Relaxed crystal structures

TlUO2(HSeO3)(SeO3) (P21/c), relaxed in r2SCAN:
{"group": "P2_1/c", "cell": {"a": 8.458, "b": 10.281, "c": 12.395, "beta": 126.98}, "sites": [["Tl", "4e", 0.232, 0.0559, 0.453], ["U", "4e", 0.3098, 0.7106, 0.6849], ["H", "4e", 0.0866, 0.1502, 0.8278], ["Se", "4e", 0.2115, 0.1222, 0.0961], ["Se", "4e", 0.3069, 0.03, 0.8164], ["O", "4e", 0.0479, 0.1996, 0.9457], ["O", "4e", 0.1032, 0.1355, 0.756], ["O", "4e", 0.1763, 0.5974, 0.215], ["O", "4e", 0.2089, 0.5313, 0.5419], ["O", "4e", 0.3098, 0.6093, 0.8032], ["O", "4e", 0.3217, 0.6967, 0.0673], ["O", "4e", 0.3851, 0.1025, 0.7346], ["O", "4e", 0.4268, 0.1752, 0.1279]]}

K4U5O15(TeO3)2 (P-1), relaxed in r2SCAN:
{"group": "P-1", "cell": {"a": 6.952, "b": 7.137, "c": 11.455, "alpha": 99.78, "beta": 94.39, "gamma": 100.15}, "sites": [["K", "2i", 0.3017, 0.1604, 0.7332], ["K", "2i", 0.4379, 0.7059, 0.9157], ["U", "1a", 0, 0, 0], ["U", "2i", 0.126, 0.5696, 0.1803], ["U", "2i", 0.2241, 0.1242, 0.3153], ["Te", "2i", 0.3189, 0.6821, 0.4846], ["O", "1c", 0, 0.5, 0], ["O", "2i", 0.0089, 0.8707, 0.6235], ["O", "2i", 0.0832, 0.8755, 0.1625], ["O", "2i", 0.1164, 0.4738, 0.7649], ["O", "2i", 0.1319, 0.2468, 0.1514], ["O", "2i", 0.2367, 0.8249, 0.3738], ["O", "2i", 0.2477, 0.0089, 0.9513], ["O", "2i", 0.2926, 0.4715, 0.3571], ["O", "2i", 0.3765, 0.6163, 0.1331], ["O", "2i", 0.4115, 0.2292, 0.5094], ["O", "2i", 0.468, 0.1231, 0.266]]}

Na2UTeO7 (Ama2), relaxed in r2SCAN:
{"group": "Ama2", "cell": {"a": 7.534, "b": 10.406, "c": 7.531}, "sites": [["Na", "4a", 0, 0, 0], ["Na", "4b", 0.25, 0.2305, 0.2621], ["U", "4b", 0.25, 0.2373, 0.75], ["Te", "4a", 0, 0, 0.5188], ["O", "4b", 0.25, 0.0532, 0.5262], ["O", "4b", 0.25, 0.1474, 0.964], ["O", "4b", 0.25, 0.3279, 0.5401], ["O", "8c", 0.0175, 0.371, 0.1955], ["O", "8c", 0.0457, 0.3786, 0.8363]]}

Na2UTeO7 (Imma), relaxed in r2SCAN:
{"group": "Imma", "cell": {"a": 7.5, "b": 10.796, "c": 7.565}, "sites": [["Na", "4a", 0, 0, 0], ["Na", "4d", 0.25, 0.25, 0.75], ["U", "4b", 0, 0, 0.5], ["Te", "4c", 0.25, 0.25, 0.25], ["O", "4e", 0, 0.25, 0.1815], ["O", "8h", 0, 0.4206, 0.7198], ["O", "16j", 0.2175, 0.3722, 0.428]]}

Na6Ca3U2O12 (C2), relaxed in r2SCAN:
{"group": "C2", "cell": {"a": 6.681, "b": 20.25, "c": 5.852, "beta": 124.61}, "sites": [["Na", "2a", 0, 0, 0], ["Na", "2a", 0, 0.1493, 0], ["Na", "2a", 0, 0.3166, 0], ["Na", "2b", 0, 0.2349, 0.5], ["Na", "2b", 0, 0.4021, 0.5], ["Na", "2b", 0, 0.5685, 0.5], ["Ca", "2a", 0, 0.4895, 0], ["Ca", "2a", 0, 0.8236, 0], ["Ca", "2b", 0, 0.738, 0.5], ["U", "2a", 0, 0.6535, 0], ["U", "2b", 0, 0.9079, 0.5], ["O", "4c", 0.2001, 0.6614, 0.4201], ["O", "4c", 0.2004, 0.5786, 0.97], ["O", "4c", 0.2106, 0.83, 0.4862], ["O", "4c", 0.2198, 0.7329, 0.9913], ["O", "4c", 0.2192, 0.9056, 0.9404], ["O", "4c", 0.24, 0.9731, 0.5161]]}
